Relaxed crystal structures

PbThSe (P4/nmm), relaxed in r2SCAN:
{"group": "P4/nmm", "origin": 2, "cell": {"a": 4.275, "c": 9.086}, "sites": [["Th", "2c", 0.25, 0.25, 0.293], ["Pb", "2a", 0.75, 0.25, 0], ["Se", "2c", 0.25, 0.25, 0.628]]}

PbThSe (I4/mmm), relaxed in r2SCAN:
{"group": "I4/mmm", "cell": {"a": 4.284, "c": 18.067}, "sites": [["Th", "4e", 0, 0, 0.1454], ["Pb", "4c", 0, 0.5, 0], ["Se", "4e", 0, 0, 0.3127]]}

TlThSe (P4/nmm), relaxed in r2SCAN:
{"group": "P4/nmm", "origin": 2, "cell": {"a": 4.19, "c": 9.277}, "sites": [["Th", "2c", 0.25, 0.25, 0.296], ["Tl", "2a", 0.75, 0.25, 0], ["Se", "2c", 0.25, 0.25, 0.6249]]}

PtThSe (P4/nmm), relaxed in r2SCAN:
{"group": "P4/nmm", "origin": 2, "cell": {"a": 4.056, "c": 8.556}, "sites": [["Th", "2c", 0.25, 0.25, 0.2505], ["Pt", "2a", 0.75, 0.25, 0], ["Se", "2c", 0.25, 0.25, 0.6264]]}

ThIrSe (P4/nmm), relaxed in r2SCAN:
{"group": "P4/nmm", "origin": 2, "cell": {"a": 4, "c": 8.691}, "sites": [["Th", "2c", 0.25, 0.25, 0.2455], ["Ir", "2a", 0.75, 0.25, 0], ["Se", "2c", 0.25, 0.25, 0.6263]]}

PbThSe (Cmcm), relaxed in r2SCAN:
{"group": "Cmcm", "cell": {"a": 4.815, "b": 15.356, "c": 4.62}, "sites": [["Th", "4c", 0, 0.1321, 0.25], ["Se", "4c", 0, 0.744, 0.25], ["Pb", "4c", 0, 0.4354, 0.25]]}

PbThSe (I4/mmm), relaxed in r2SCAN:
{"group": "I4/mmm", "cell": {"a": 4.281, "c": 36.209}, "sites": [["Th", "4e", 0, 0, 0.0725], ["Th", "4e", 0, 0, 0.3234], ["Pb", "4c", 0, 0.5, 0], ["Pb", "4d", 0, 0.5, 0.25], ["Se", "4e", 0, 0, 0.1565], ["Se", "4e", 0, 0, 0.407]]}
